Relaxed crystal structures

ScRuSb (P42/mmc), relaxed in r2SCAN:
{"group": "P4_2/mmc", "cell": {"a": 4.519, "c": 6.084}, "sites": [["Sc", "2c", 0, 0.5, 0], ["Sb", "2d", 0, 0.5, 0.5], ["Ru", "2e", 0, 0, 0.25]]}

Sc2Ti3Ni4ZnSn5 (Imm2), relaxed in r2SCAN:
{"group": "Imm2", "cell": {"a": 4.268, "b": 21.271, "c": 6.042}, "sites": [["Zn", "2a", 0, 0, 0], ["Ni", "4d", 0, 0.2032, -0.0026], ["Ni", "4d", 0, 0.4003, -0.0213], ["Sc", "4d", 0, 0.1054, 0.7318], ["Ti", "4d", 0, 0.2992, 0.7459], ["Ti", "2b", 0, 0.5, 0.7604], ["Sn", "4d", 0, 0.1041, 0.2407], ["Sn", "4d", 0, 0.2983, 0.2484], ["Sn", "2b", 0, 0.5, 0.2324]]}

Sc2Ti3Ni4CuSn4Sb (Imm2), relaxed in r2SCAN:
{"group": "Imm2", "cell": {"a": 4.248, "b": 21.166, "c": 6.006}, "sites": [["Cu", "2a", 0, 0, 0], ["Ni", "4d", 0, 0.2029, 0.0024], ["Ni", "4d", 0, 0.4014, -0.017], ["Sc", "4d", 0, 0.1041, 0.7389], ["Ti", "4d", 0, 0.3, 0.7505], ["Ti", "2b", 0, 0.5, 0.7493], ["Sn", "4d", 0, 0.1022, 0.2423], ["Sn", "4d", 0, 0.2985, 0.2524], ["Sb", "2b", 0, 0.5, 0.2372]]}

Sc2Sn3TeO12 (Cmmm), relaxed in r2SCAN:
{"group": "Cmmm", "cell": {"a": 6.637, "b": 6.821, "c": 9.524}, "sites": [["Te", "2a", 0, 0, 0], ["Sn", "4k", 0, 0, 0.334], ["Sn", "2c", 0.5, 0, 0.5], ["Sc", "4l", 0, 0.5, 0.1657], ["O", "4g", 0.2886, 0, 0], ["O", "8o", 0.304, 0, 0.3322], ["O", "4j", 0, 0.196, 0.5], ["O", "8n", 0, 0.1871, 0.1537]]}

Sc2Sn3TeO12 (Cmm2), relaxed in r2SCAN:
{"group": "Cmm2", "cell": {"a": 6.677, "b": 6.76, "c": 9.559}, "sites": [["Sc", "2a", 0, 0, 0], ["Sn", "2a", 0, 0, 0.3247], ["Te", "2a", 0, 0, 0.6609], ["Sc", "2b", 0, 0.5, 0.4896], ["Sn", "2b", 0, 0.5, 0.8265], ["Sn", "2b", 0, 0.5, 0.159], ["O", "4d", 0.307, 0, -0.0118], ["O", "4d", 0.303, 0, 0.3287], ["O", "4d", 0.2924, 0, 0.6619], ["O", "4e", 0, 0.1864, 0.5081], ["O", "4e", 0, 0.1899, 0.8102], ["O", "4e", 0, 0.1981, 0.1632]]}
